Relaxed structures: P-62m Pd2Si(10-10) on Im-3m Cs(110)

5 cells of Pd2Si(10-10) on 4 of Cs(110), with [1-210] along [001]; the film is strained by −0.2% and −4.7% in the plane and +3.5% along its normal. The learned potential PET-MAD placed the film on the substrate, for up to three pairs of terminations. DFT then relaxed up to 6 Å on each side of the interface, with the rest of the substrate held and the rest of the film rigid, and the same atoms of each slab alone.

The interface (12 Cs, 90 Pd and 45 Si atoms), relaxed in r2SCAN+rVV10:
147
Lattice="3.5568 5.0301 0 -14.2272 10.0602 0 0 0 40.96" pbc="T T F"
Cs -7.112 5.029 6.695
Cs -1.777 5.029 6.695
Cs -14.226 10.059 6.695
Cs -8.891 10.059 6.695
Cs -3.557 2.515 11.045
Cs 1.778 2.515 11.045
Cs -10.67 7.545 11.045
Cs -5.335 7.545 11.045
Cs -7.145 5.487 15.83
Cs -2.683 3.811 15.925
Cs -10.165 9.179 15.922
Cs 0.434 1.08 15.989
Pd 2.612 4.146 18.499
Pd -0.236 6.192 18.498
Pd -3.045 8.203 18.531
Pd -5.901 10.221 18.534
Pd -8.732 12.198 18.496
Si 0.256 3.888 18.675
Si -5.39 7.916 18.708
Si -11.072 11.9 18.672
Si -2.563 5.914 18.78
Si -8.217 9.909 18.782
Pd -1.101 1.976 18.997
Pd -3.911 3.994 19.05
Pd -9.576 7.998 19.046
Pd -12.424 9.98 18.993
Pd -6.739 6.013 19.053
Pd 1.337 2.338 20.369
Si -0.043 0.386 20.523
Pd -1.497 4.361 20.462
Pd -4.347 6.388 20.466
Pd -7.178 8.39 20.476
Pd -10.04 10.401 20.452
Si -2.881 2.399 20.577
Si -5.731 4.42 20.588
Si -8.572 6.429 20.593
Si -11.427 8.442 20.571
Pd 1.15 5.083 20.724
Pd -4.535 9.124 20.744
Pd -10.239 13.137 20.723
Pd -1.687 7.107 20.763
Pd -7.388 11.138 20.764
Pd -0.939 2.1 22.108
Pd -3.802 4.125 22.126
Pd -6.646 6.137 22.132
Pd -9.497 8.152 22.125
Pd -12.355 10.174 22.106
Si 0.352 3.959 22.623
Si -2.491 5.966 22.639
Si -5.34 7.987 22.631
Si -8.194 9.999 22.639
Si -11.034 12.011 22.623
Pd 2.843 4.466 22.933
Pd 0.018 6.487 22.944
Pd -2.843 8.501 22.948
Pd -5.685 10.514 22.948
Pd -8.54 12.539 22.944
Pd 1.032 1.91 24.145
Pd -1.813 3.922 24.145
Pd -4.659 5.934 24.145
Pd -7.504 7.946 24.145
Pd -10.35 9.958 24.145
Si -1.424 1.457 24.467
Si -4.269 3.469 24.467
Si -7.115 5.481 24.467
Si -9.96 7.493 24.467
Si -12.806 9.505 24.467
Pd 0.806 4.603 24.874
Pd -2.039 6.615 24.874
Pd -4.885 8.627 24.874
Pd -7.73 10.639 24.874
Pd -10.576 12.651 24.874
Pd -0.597 2.613 26.413
Si 1.766 2.942 26.413
Pd -3.443 4.625 26.413
Pd 3.161 4.906 26.415
Si -1.079 4.954 26.413
Pd -6.288 6.637 26.413
Pd 0.316 6.918 26.415
Si -3.925 6.966 26.413
Pd -9.134 8.649 26.413
Pd -2.53 8.93 26.415
Si -6.77 8.978 26.413
Pd -11.979 10.661 26.413
Pd -5.375 10.942 26.415
Si -9.616 10.99 26.413
Pd -8.221 12.954 26.415
Pd 0.805 4.603 27.953
Pd -2.041 6.615 27.953
Pd -4.886 8.627 27.953
Pd -7.732 10.639 27.953
Pd -10.577 12.651 27.953
Si -1.424 1.456 28.36
Si -4.269 3.468 28.36
Si -7.114 5.48 28.36
Si -9.96 7.492 28.36
Si -12.805 9.505 28.36
Pd 1.032 1.909 28.681
Pd -1.813 3.921 28.681
Pd -4.659 5.933 28.681
Pd -7.504 7.945 28.681
Pd -10.35 9.957 28.681
Pd 2.832 4.451 29.883
Pd -0.014 6.463 29.883
Pd -2.859 8.475 29.883
Pd -5.705 10.487 29.883
Pd -8.55 12.499 29.883
Si 0.343 3.956 30.206
Si -2.502 5.968 30.206
Si -5.348 7.98 30.206
Si -8.193 9.992 30.206
Si -11.039 12.004 30.206
Pd -0.967 2.097 30.678
Pd -3.812 4.109 30.678
Pd -6.658 6.121 30.678
Pd -9.503 8.133 30.678
Pd -12.349 10.145 30.678
Pd 1.163 5.109 32.08
Pd -1.682 7.121 32.08
Pd -4.528 9.133 32.08
Pd -7.373 11.145 32.08
Pd -10.219 13.157 32.08
Si -0.031 0.403 32.25
Si -2.876 2.415 32.25
Si -5.722 4.427 32.25
Si -8.567 6.439 32.25
Si -11.413 8.451 32.25
Pd 1.344 2.345 32.33
Pd -1.501 4.357 32.33
Pd -4.346 6.369 32.33
Pd -7.192 8.381 32.33
Pd -10.037 10.393 32.33
Pd -1.053 1.974 33.801
Pd -3.899 3.986 33.801
Pd -6.744 5.998 33.801
Pd -9.589 8.01 33.801
Pd -12.435 10.022 33.801
Si 0.297 3.882 34.042
Si -2.548 5.894 34.042
Si -5.394 7.907 34.042
Si -8.239 9.919 34.042
Si -11.085 11.931 34.042
Pd 2.627 4.163 34.279
Pd -0.218 6.176 34.279
Pd -3.064 8.188 34.279
Pd -5.909 10.2 34.279
Pd -8.755 12.212 34.279

The strained slab of P-62m Pd2Si(10-10) alone (90 Pd and 45 Si atoms), relaxed in r2SCAN+rVV10:
135
Lattice="3.5568 5.0301 0 -14.2272 10.0602 0 0 0 28.8" pbc="T T F"
Pd 2.592 4.11 6.542
Pd -0.253 6.122 6.542
Pd -3.098 8.134 6.542
Pd -5.944 10.146 6.542
Pd -8.789 12.158 6.542
Si 0.257 3.826 6.751
Si -2.588 5.838 6.751
Si -5.433 7.85 6.751
Si -8.279 9.862 6.751
Si -11.124 11.874 6.751
Pd -1.087 1.925 7
Pd -3.932 3.937 7
Pd -6.778 5.949 7
Pd -9.623 7.961 7
Pd -12.469 9.973 7
Pd 1.321 2.312 8.432
Pd -1.525 4.324 8.432
Pd -4.37 6.336 8.432
Pd -7.216 8.348 8.432
Pd -10.061 10.36 8.432
Si -0.062 0.356 8.545
Si -2.907 2.369 8.545
Si -5.753 4.38 8.545
Si -8.598 6.393 8.545
Si -11.444 8.405 8.545
Pd 1.125 5.054 8.745
Pd -1.72 7.066 8.745
Pd -4.565 9.078 8.745
Pd -7.411 11.09 8.745
Pd -10.256 13.102 8.745
Pd -0.972 2.088 10.1
Pd -3.817 4.1 10.1
Pd -6.663 6.112 10.1
Pd -9.508 8.124 10.1
Pd -12.354 10.136 10.1
Si 0.333 3.934 10.636
Si -2.512 5.946 10.636
Si -5.358 7.958 10.636
Si -8.203 9.97 10.636
Si -11.049 11.982 10.636
Pd 2.842 4.463 10.932
Pd -0.003 6.476 10.932
Pd -2.848 8.488 10.932
Pd -5.694 10.499 10.932
Pd -8.539 12.512 10.932
Pd 1.02 1.888 12.132
Pd -1.825 3.9 12.132
Pd -4.671 5.912 12.132
Pd -7.516 7.924 12.132
Pd -10.362 9.936 12.132
Si -1.436 1.435 12.453
Si -4.282 3.448 12.453
Si -7.127 5.46 12.453
Si -9.972 7.472 12.453
Si -12.818 9.484 12.453
Pd 0.794 4.582 12.861
Pd -2.052 6.594 12.861
Pd -4.897 8.606 12.861
Pd -7.742 10.618 12.861
Pd -10.588 12.63 12.861
Pd -0.609 2.591 14.4
Si 1.754 2.92 14.4
Pd -3.455 4.603 14.4
Si -1.091 4.932 14.4
Pd 3.149 4.884 14.401
Pd -6.3 6.615 14.4
Si -3.937 6.944 14.4
Pd 0.304 6.896 14.401
Pd -9.146 8.627 14.4
Pd -2.542 8.908 14.401
Si -6.782 8.956 14.4
Pd -11.991 10.639 14.4
Pd -5.387 10.92 14.401
Si -9.628 10.968 14.4
Pd -8.233 12.932 14.401
Pd 0.793 4.581 15.94
Pd -2.053 6.593 15.94
Pd -4.898 8.605 15.94
Pd -7.744 10.617 15.94
Pd -10.589 12.629 15.94
Si -1.436 1.435 16.347
Si -4.281 3.447 16.347
Si -7.127 5.459 16.347
Si -9.972 7.471 16.347
Si -12.818 9.483 16.347
Pd 1.02 1.887 16.668
Pd -1.826 3.899 16.668
Pd -4.671 5.911 16.668
Pd -7.516 7.923 16.668
Pd -10.362 9.935 16.668
Pd 2.819 4.43 17.869
Pd -0.026 6.442 17.869
Pd -2.871 8.454 17.869
Pd -5.717 10.466 17.869
Pd -8.562 12.478 17.869
Si 0.331 3.934 18.193
Si -2.514 5.946 18.193
Si -5.36 7.958 18.193
Si -8.205 9.97 18.193
Si -11.051 11.982 18.193
Pd -0.979 2.075 18.665
Pd -3.824 4.087 18.665
Pd -6.67 6.099 18.665
Pd -9.515 8.111 18.665
Pd -12.361 10.123 18.665
Pd 1.151 5.087 20.067
Pd -1.694 7.099 20.067
Pd -4.54 9.111 20.067
Pd -7.385 11.123 20.067
Pd -10.231 13.135 20.067
Si -0.043 0.381 20.236
Si -2.888 2.393 20.236
Si -5.734 4.405 20.236
Si -8.579 6.417 20.236
Si -11.425 8.429 20.236
Pd 1.332 2.323 20.317
Pd -1.513 4.335 20.317
Pd -4.359 6.347 20.317
Pd -7.204 8.36 20.317
Pd -10.049 10.371 20.317
Pd -1.065 1.952 21.788
Pd -3.911 3.964 21.788
Pd -6.756 5.976 21.788
Pd -9.602 7.988 21.788
Pd -12.447 10 21.788
Si 0.285 3.861 22.028
Si -2.56 5.873 22.028
Si -5.406 7.885 22.028
Si -8.251 9.897 22.028
Si -11.097 11.909 22.028
Pd 2.615 4.142 22.266
Pd -0.23 6.154 22.266
Pd -3.076 8.166 22.266
Pd -5.921 10.178 22.266
Pd -8.767 12.19 22.266

The interface (12 Cs, 90 Pd and 45 Si atoms), relaxed in r2SCAN+rVV10:
147
Lattice="3.5568 5.0301 0 -14.2272 10.0602 0 0 0 40.96" pbc="T T F"
Cs -7.112 5.029 6.69
Cs -1.777 5.029 6.69
Cs -14.226 10.059 6.69
Cs -8.891 10.059 6.69
Cs -3.557 2.515 11.04
Cs 1.778 2.515 11.04
Cs -10.67 7.545 11.04
Cs -5.335 7.545 11.04
Cs 2.735 4.448 15.649
Cs -4.084 9.857 15.556
Cs -1.969 5.97 15.768
Cs -8.476 10.533 15.786
Pd -1.537 1.56 18.431
Pd -4.38 3.598 18.383
Pd -10.044 7.609 18.384
Pd -12.903 9.602 18.436
Si 0.82 1.867 18.506
Pd -7.206 5.608 18.505
Si -4.846 5.922 18.483
Si -7.697 7.933 18.503
Si -2.039 3.856 18.608
Si -10.569 9.907 18.602
Pd -3.478 7.877 18.822
Pd -6.307 9.88 18.834
Pd 2.209 3.83 18.882
Pd -0.632 5.846 18.903
Pd -9.17 11.89 18.895
Pd -0.192 3.427 20.093
Pd -3.063 5.476 20.086
Pd -5.882 7.473 20.08
Pd -8.713 9.476 20.091
Pd -11.597 11.496 20.095
Si 1.173 5.379 20.449
Si -1.691 7.418 20.417
Si -7.341 11.417 20.418
Si -4.524 9.394 20.459
Si -10.212 13.431 20.451
Pd 0.038 0.76 20.771
Pd -2.811 2.795 20.785
Pd -5.64 4.794 20.779
Pd -8.495 6.816 20.78
Pd -11.322 8.816 20.787
Pd 1.788 3.24 22.069
Pd -1.065 5.239 22.06
Pd -3.904 7.271 22.063
Pd -6.739 9.272 22.063
Pd -9.601 11.279 22.062
Si -0.647 2.809 22.399
Si -3.505 4.83 22.395
Si -6.335 6.839 22.389
Si -9.176 8.84 22.396
Si -12.032 10.86 22.399
Pd 1.575 5.961 22.76
Pd -1.27 7.967 22.756
Pd -4.109 9.989 22.764
Pd -6.961 11.991 22.756
Pd -9.801 14.006 22.761
Pd 0.385 1.249 24.31
Pd -2.46 3.261 24.31
Pd 0.183 3.986 24.309
Si 2.547 4.314 24.308
Pd -5.306 5.273 24.31
Pd -2.662 5.998 24.309
Si -0.299 6.327 24.308
Pd -8.151 7.285 24.31
Pd -5.508 8.01 24.309
Si -3.144 8.339 24.308
Pd -10.997 9.297 24.31
Pd -8.353 10.022 24.309
Si -5.99 10.351 24.308
Pd -11.198 12.034 24.309
Si -8.835 12.363 24.308
Pd 1.585 5.975 25.849
Pd -1.26 7.987 25.849
Pd -4.106 9.999 25.849
Pd -6.951 12.011 25.849
Pd -9.796 14.024 25.849
Si -0.643 2.829 26.256
Si -3.488 4.841 26.256
Si -6.334 6.853 26.256
Si -9.179 8.865 26.256
Si -12.025 10.877 26.256
Pd 1.813 3.281 26.577
Pd -1.033 5.293 26.577
Pd -3.878 7.305 26.577
Pd -6.724 9.318 26.577
Pd -9.569 11.33 26.577
Pd 0.034 0.767 27.833
Pd -2.811 2.779 27.833
Pd -5.657 4.791 27.833
Pd -8.502 6.803 27.833
Pd -11.347 8.816 27.833
Si 1.135 5.345 28.154
Si -1.71 7.357 28.154
Si -4.556 9.369 28.154
Si -7.401 11.381 28.154
Si -10.247 13.393 28.154
Pd -0.192 3.461 28.562
Pd -3.037 5.473 28.562
Pd -5.883 7.485 28.562
Pd -8.728 9.497 28.562
Pd -11.574 11.509 28.562
Pd 2.179 3.795 30.032
Pd -0.667 5.807 30.032
Pd -3.512 7.819 30.032
Pd -6.357 9.831 30.032
Pd -9.203 11.843 30.032
Pd -1.591 1.483 30.112
Si 0.773 1.809 30.069
Pd -4.436 3.495 30.112
Si -2.073 3.821 30.069
Pd -7.282 5.507 30.112
Si -4.918 5.833 30.069
Pd -10.127 7.519 30.112
Si -7.764 7.845 30.069
Pd -12.973 9.531 30.112
Si -10.609 9.857 30.069
Pd -0.166 3.499 31.557
Pd -3.011 5.511 31.557
Pd -5.857 7.523 31.557
Pd -8.702 9.536 31.557
Pd -11.547 11.547 31.557
Si 1.154 5.366 32.07
Si -1.691 7.378 32.07
Si -4.537 9.39 32.07
Si -7.382 11.402 32.07
Si -10.228 13.414 32.07
Pd 0.069 0.812 32.352
Pd -2.776 2.824 32.352
Pd -5.622 4.836 32.352
Pd -8.467 6.848 32.352
Pd -11.313 8.861 32.352
Pd 1.727 3.153 33.588
Pd -1.119 5.165 33.588
Pd -3.964 7.177 33.588
Pd -6.809 9.189 33.588
Pd -9.655 11.201 33.588
Si -0.67 2.781 33.842
Si -3.516 4.793 33.842
Si -6.361 6.805 33.842
Si -9.207 8.817 33.842
Si -12.052 10.829 33.842
Pd 1.545 5.915 34.284
Pd -1.3 7.928 34.284
Pd -4.146 9.94 34.284
Pd -6.991 11.951 34.284
Pd -9.837 13.964 34.284

The strained slab of P-62m Pd2Si(10-10) alone (90 Pd and 45 Si atoms), relaxed in r2SCAN+rVV10:
135
Lattice="3.5568 5.0301 0 -14.2272 10.0602 0 0 0 30.24" pbc="T T F"
Pd -1.505 1.603 7.189
Pd -4.35 3.615 7.19
Pd -7.196 5.627 7.19
Pd -10.041 7.639 7.19
Pd -12.887 9.651 7.19
Si 0.842 1.905 7.305
Si -2.003 3.917 7.305
Si -4.848 5.929 7.306
Si -7.694 7.941 7.305
Si -10.539 9.953 7.305
Pd 2.231 3.868 7.626
Pd -0.615 5.88 7.625
Pd -3.46 7.892 7.626
Pd -6.306 9.904 7.625
Pd -9.151 11.916 7.626
Pd -0.186 3.469 8.827
Pd -3.031 5.48 8.826
Pd -5.877 7.493 8.826
Pd -8.722 9.505 8.827
Pd -11.568 11.516 8.826
Si 1.183 5.405 9.171
Si -1.662 7.417 9.171
Si -4.508 9.43 9.171
Si -7.353 11.441 9.171
Si -10.198 13.453 9.171
Pd 0.063 0.803 9.532
Pd -2.782 2.815 9.532
Pd -5.628 4.827 9.532
Pd -8.473 6.839 9.532
Pd -11.318 8.851 9.532
Pd 1.781 3.232 10.812
Pd -1.065 5.244 10.812
Pd -3.909 7.256 10.812
Pd -6.755 9.268 10.812
Pd -9.6 11.28 10.812
Si -0.653 2.808 11.126
Si -3.499 4.821 11.126
Si -6.344 6.832 11.126
Si -9.189 8.844 11.126
Si -12.034 10.856 11.126
Pd 1.571 5.953 11.496
Pd -1.274 7.965 11.496
Pd -4.12 9.977 11.496
Pd -6.965 11.989 11.496
Pd -9.811 14.001 11.496
Pd 0.374 1.237 13.047
Pd -2.471 3.249 13.047
Pd 0.173 3.974 13.045
Si 2.536 4.303 13.045
Pd -5.317 5.261 13.047
Pd -2.673 5.986 13.045
Si -0.309 6.315 13.045
Pd -8.162 7.273 13.047
Pd -5.518 7.998 13.045
Si -3.155 8.327 13.045
Pd -11.008 9.285 13.047
Pd -8.364 10.01 13.045
Si -6 10.339 13.045
Pd -11.209 12.022 13.045
Si -8.846 12.351 13.045
Pd 1.575 5.964 14.585
Pd -1.271 7.976 14.585
Pd -4.116 9.988 14.585
Pd -6.962 12 14.585
Pd -9.807 14.012 14.585
Si -0.654 2.818 14.992
Si -3.499 4.83 14.992
Si -6.345 6.842 14.992
Si -9.19 8.854 14.992
Si -12.035 10.866 14.992
Pd 1.802 3.27 15.313
Pd -1.044 5.282 15.313
Pd -3.889 7.294 15.313
Pd -6.734 9.306 15.313
Pd -9.58 11.318 15.313
Pd 0.024 0.756 16.569
Pd -2.822 2.768 16.569
Pd -5.667 4.78 16.569
Pd -8.513 6.792 16.569
Pd -11.358 8.804 16.569
Si 1.124 5.333 16.891
Si -1.721 7.345 16.891
Si -4.566 9.357 16.891
Si -7.412 11.369 16.891
Si -10.257 13.382 16.891
Pd -0.203 3.45 17.298
Pd -3.048 5.462 17.298
Pd -5.894 7.474 17.298
Pd -8.739 9.486 17.298
Pd -11.584 11.498 17.298
Pd -1.602 1.471 18.848
Si 0.762 1.797 18.806
Pd -4.447 3.483 18.848
Si -2.083 3.809 18.806
Pd 2.168 3.784 18.769
Pd -7.293 5.495 18.848
Si -4.929 5.821 18.806
Pd -0.677 5.796 18.769
Pd -10.138 7.507 18.848
Si -7.774 7.833 18.806
Pd -3.523 7.808 18.769
Pd -12.983 9.519 18.848
Si -10.62 9.845 18.806
Pd -6.368 9.82 18.769
Pd -9.214 11.832 18.769
Pd -0.177 3.488 20.293
Pd -3.022 5.5 20.293
Pd -5.867 7.512 20.293
Pd -8.713 9.524 20.293
Pd -11.558 11.536 20.293
Si 1.143 5.354 20.806
Si -1.702 7.366 20.806
Si -4.548 9.378 20.806
Si -7.393 11.39 20.806
Si -10.238 13.402 20.806
Pd 0.058 0.801 21.089
Pd -2.787 2.813 21.089
Pd -5.633 4.825 21.089
Pd -8.478 6.837 21.089
Pd -11.323 8.849 21.089
Pd 1.716 3.142 22.325
Pd -1.129 5.154 22.325
Pd -3.975 7.166 22.325
Pd -6.82 9.178 22.325
Pd -9.666 11.19 22.325
Si -0.681 2.77 22.578
Si -3.527 4.782 22.578
Si -6.372 6.794 22.578
Si -9.217 8.806 22.578
Si -12.063 10.818 22.578
Pd 1.534 5.904 23.02
Pd -1.311 7.916 23.02
Pd -4.157 9.928 23.02
Pd -7.002 11.94 23.02
Pd -9.847 13.952 23.02

The interface (12 Cs, 90 Pd and 45 Si atoms), relaxed in r2SCAN+rVV10:
147
Lattice="3.5568 5.0301 0 -14.2272 10.0602 0 0 0 40.96" pbc="T T F"
Cs -7.112 5.029 6.803
Cs -1.777 5.029 6.803
Cs -14.226 10.059 6.803
Cs -8.891 10.059 6.803
Cs -3.557 2.515 11.153
Cs 1.778 2.515 11.153
Cs -10.67 7.545 11.153
Cs -5.335 7.545 11.153
Cs -14.061 10.209 15.725
Cs -2.248 5.437 15.768
Cs -8.342 9.766 15.764
Cs -3.611 9.98 15.807
Pd -1.199 3.815 18.33
Pd -4.495 6.145 18.298
Pd -6.924 7.862 18.296
Pd -10.218 10.19 18.331
Pd -12.856 11.982 18.348
Si -0.126 5.893 18.765
Si -2.888 7.804 18.77
Si -5.896 9.93 18.77
Si -8.617 11.895 18.767
Si -11.552 13.831 18.859
Pd -1.291 1.142 19.029
Pd -4.009 3.34 18.972
Pd -9.728 7.384 18.972
Pd -12.707 9.213 19.035
Pd -6.995 5.185 19.111
Pd -2.308 5.749 20.194
Pd -8.025 9.789 20.195
Pd 0.623 3.813 20.345
Pd -5.064 7.915 20.324
Pd -10.825 11.911 20.344
Si -1.883 3.308 20.53
Si -4.752 5.366 20.512
Si -7.57 7.358 20.511
Si -10.468 9.378 20.532
Si -13.272 11.396 20.57
Pd 0.287 6.531 21.062
Pd -2.418 8.461 21.059
Pd -5.431 10.592 21.059
Pd -8.15 12.497 21.064
Pd -11.024 14.578 21.12
Pd -1.115 4.469 22.501
Pd -3.947 6.466 22.501
Pd -6.802 8.484 22.501
Si -4.417 8.829 22.525
Pd -9.629 10.49 22.501
Si 1.258 4.805 22.566
Pd -6.59 5.756 22.59
Si -1.585 6.796 22.584
Pd -12.249 9.78 22.648
Si -7.277 10.821 22.585
Pd -12.488 12.505 22.555
Si -10.102 12.839 22.565
Pd -0.91 1.763 22.65
Pd -3.724 3.763 22.725
Pd -9.424 7.794 22.727
Pd 0.287 6.427 24.082
Pd -2.558 8.439 24.082
Pd -5.404 10.451 24.082
Pd -8.249 12.463 24.082
Pd -11.095 14.475 24.082
Si -1.941 3.281 24.489
Si -4.787 5.293 24.489
Si -7.632 7.305 24.489
Si -10.477 9.317 24.489
Si -13.323 11.329 24.489
Pd 0.514 3.733 24.809
Pd -2.331 5.745 24.809
Pd -5.176 7.757 24.809
Pd -8.022 9.769 24.809
Pd -10.867 11.781 24.809
Pd -1.264 1.219 26.066
Pd -4.109 3.231 26.066
Pd -6.955 5.243 26.066
Pd -9.8 7.255 26.066
Pd -12.646 9.267 26.066
Si -0.163 5.796 26.388
Si -3.008 7.808 26.388
Si -5.854 9.82 26.388
Si -8.699 11.832 26.388
Si -11.545 13.845 26.388
Pd -1.49 3.913 26.795
Pd -4.335 5.925 26.795
Pd -7.181 7.937 26.795
Pd -10.026 9.949 26.795
Pd -12.872 11.961 26.795
Si -0.53 2.251 28.334
Pd 0.865 4.215 28.336
Si -3.375 4.263 28.334
Pd -1.98 6.227 28.336
Si -6.221 6.275 28.334
Pd 0.664 6.952 28.334
Pd -4.826 8.239 28.336
Si -9.066 8.287 28.334
Pd -2.182 8.964 28.334
Si -11.912 10.299 28.334
Pd -7.671 10.251 28.336
Pd -5.027 10.976 28.334
Pd -10.516 12.263 28.336
Pd -7.873 12.988 28.334
Pd -10.718 15 28.334
Pd -1.497 3.899 29.885
Pd -4.342 5.911 29.885
Pd -7.188 7.923 29.885
Pd -10.033 9.935 29.885
Pd -12.879 11.947 29.885
Si -0.163 5.788 30.253
Si -3.009 7.8 30.253
Si -5.854 9.812 30.253
Si -8.699 11.824 30.253
Si -11.545 13.836 30.253
Pd -1.282 1.186 30.556
Pd -4.127 3.198 30.556
Pd -6.973 5.21 30.556
Pd -9.818 7.222 30.556
Pd -12.664 9.234 30.556
Pd 0.539 3.761 31.833
Pd -2.306 5.772 31.833
Pd -5.151 7.785 31.833
Pd -7.997 9.797 31.833
Pd -10.842 11.809 31.833
Si -1.896 3.336 32.208
Si -4.741 5.348 32.208
Si -7.587 7.36 32.208
Si -10.432 9.372 32.208
Si -13.278 11.384 32.208
Pd 0.306 6.449 32.541
Pd -2.539 8.461 32.541
Pd -5.385 10.473 32.541
Pd -8.23 12.485 32.541
Pd -11.075 14.497 32.541
Pd -0.834 1.817 33.783
Pd -3.679 3.829 33.783
Pd -6.525 5.841 33.783
Pd -9.37 7.853 33.783
Pd -12.216 9.866 33.783
Si 1.329 4.875 34.064
Si -1.517 6.887 34.064
Si -4.362 8.899 34.064
Si -7.208 10.911 34.064
Si -10.053 12.923 34.064
Pd -1.01 4.585 34.162
Pd -3.856 6.597 34.162
Pd -6.701 8.609 34.162
Pd -9.547 10.621 34.162
Pd -12.392 12.633 34.162

The strained slab of P-62m Pd2Si(10-10) alone (90 Pd and 45 Si atoms), relaxed in r2SCAN+rVV10:
135
Lattice="3.5568 5.0301 0 -14.2272 10.0602 0 0 0 30.24" pbc="T T F"
Pd -1.375 3.959 7.195
Pd -4.369 6.062 7.194
Pd -7.04 7.951 7.194
Pd -10.024 10.075 7.195
Pd -12.834 12.011 7.199
Si -0.145 5.905 7.661
Si -2.91 7.843 7.667
Si -5.848 9.922 7.667
Si -8.597 11.881 7.661
Si -11.503 13.897 7.667
Pd -1.299 1.191 7.889
Pd -4.069 3.285 7.9
Pd -6.998 5.179 7.889
Pd -9.758 7.31 7.901
Pd -12.657 9.221 7.888
Pd 0.626 3.865 9.145
Pd -2.274 5.834 9.132
Pd -7.955 9.85 9.132
Pd -10.778 11.928 9.146
Pd -5.058 7.922 9.156
Si -1.848 3.346 9.379
Si -4.757 5.41 9.378
Si -7.527 7.368 9.378
Si -10.443 9.424 9.378
Si -13.254 11.423 9.385
Pd 0.344 6.555 9.957
Pd -2.444 8.537 9.96
Pd -5.35 10.592 9.96
Pd -8.147 12.559 9.957
Pd -11.005 14.602 9.96
Pd -1.086 4.479 11.368
Si 1.283 4.821 11.416
Pd -3.94 6.494 11.373
Si -1.568 6.821 11.433
Pd -6.777 8.5 11.373
Si -4.404 8.847 11.41
Pd -9.628 10.519 11.368
Si -7.259 10.845 11.433
Pd -12.472 12.528 11.379
Si -10.095 12.866 11.416
Pd -0.877 1.775 11.533
Pd -6.566 5.79 11.512
Pd -12.247 9.815 11.534
Pd -3.708 3.789 11.576
Pd -9.404 7.817 11.576
Pd 0.303 6.448 12.948
Pd -2.542 8.46 12.948
Pd -5.388 10.472 12.948
Pd -8.233 12.484 12.948
Pd -11.079 14.496 12.948
Si -1.925 3.302 13.355
Si -4.771 5.314 13.355
Si -7.616 7.326 13.355
Si -10.462 9.338 13.355
Si -13.307 11.35 13.355
Pd 0.53 3.754 13.676
Pd -2.315 5.766 13.676
Pd -5.161 7.778 13.676
Pd -8.006 9.79 13.676
Pd -10.851 11.803 13.676
Pd -1.248 1.24 14.932
Pd -4.093 3.252 14.932
Pd -6.939 5.264 14.932
Pd -9.784 7.276 14.932
Pd -12.63 9.288 14.932
Si -0.147 5.818 15.254
Si -2.993 7.83 15.254
Si -5.838 9.842 15.254
Si -8.684 11.854 15.254
Si -11.529 13.866 15.254
Pd -1.474 3.934 15.661
Pd -4.32 5.946 15.661
Pd -7.165 7.958 15.661
Pd -10.011 9.97 15.661
Pd -12.856 11.982 15.661
Si -0.514 2.272 17.2
Pd 0.881 4.237 17.202
Si -3.359 4.285 17.2
Pd -1.964 6.248 17.202
Si -6.205 6.296 17.2
Pd 0.679 6.974 17.2
Si -9.05 8.309 17.2
Pd -4.81 8.261 17.202
Pd -2.166 8.986 17.2
Si -11.896 10.321 17.2
Pd -7.655 10.273 17.202
Pd -5.011 10.998 17.2
Pd -10.501 12.285 17.202
Pd -7.857 13.01 17.2
Pd -10.702 15.022 17.2
Pd -1.481 3.92 18.751
Pd -4.327 5.932 18.751
Pd -7.172 7.944 18.751
Pd -10.017 9.956 18.751
Pd -12.863 11.968 18.751
Si -0.147 5.809 19.119
Si -2.993 7.821 19.119
Si -5.838 9.833 19.119
Si -8.684 11.845 19.119
Si -11.529 13.857 19.119
Pd -1.266 1.207 19.422
Pd -4.111 3.219 19.422
Pd -6.957 5.231 19.422
Pd -9.802 7.243 19.422
Pd -12.648 9.255 19.422
Pd 0.555 3.782 20.699
Pd -2.29 5.794 20.699
Pd -5.136 7.806 20.699
Pd -7.981 9.818 20.699
Pd -10.827 11.83 20.699
Si -1.88 3.358 21.074
Si -4.725 5.37 21.074
Si -7.571 7.382 21.074
Si -10.416 9.394 21.074
Si -13.262 11.406 21.074
Pd 0.322 6.47 21.407
Pd -2.523 8.482 21.407
Pd -5.369 10.494 21.407
Pd -8.214 12.506 21.407
Pd -11.06 14.518 21.407
Pd -0.818 1.839 22.649
Pd -3.663 3.851 22.649
Pd -6.509 5.863 22.649
Pd -9.354 7.875 22.649
Pd -12.2 9.887 22.649
Si 1.345 4.896 22.93
Si -1.501 6.909 22.93
Si -4.346 8.921 22.93
Si -7.192 10.933 22.93
Si -10.037 12.945 22.93
Pd -0.994 4.607 23.028
Pd -3.84 6.619 23.028
Pd -6.685 8.631 23.028
Pd -9.531 10.643 23.028
Pd -12.376 12.655 23.028
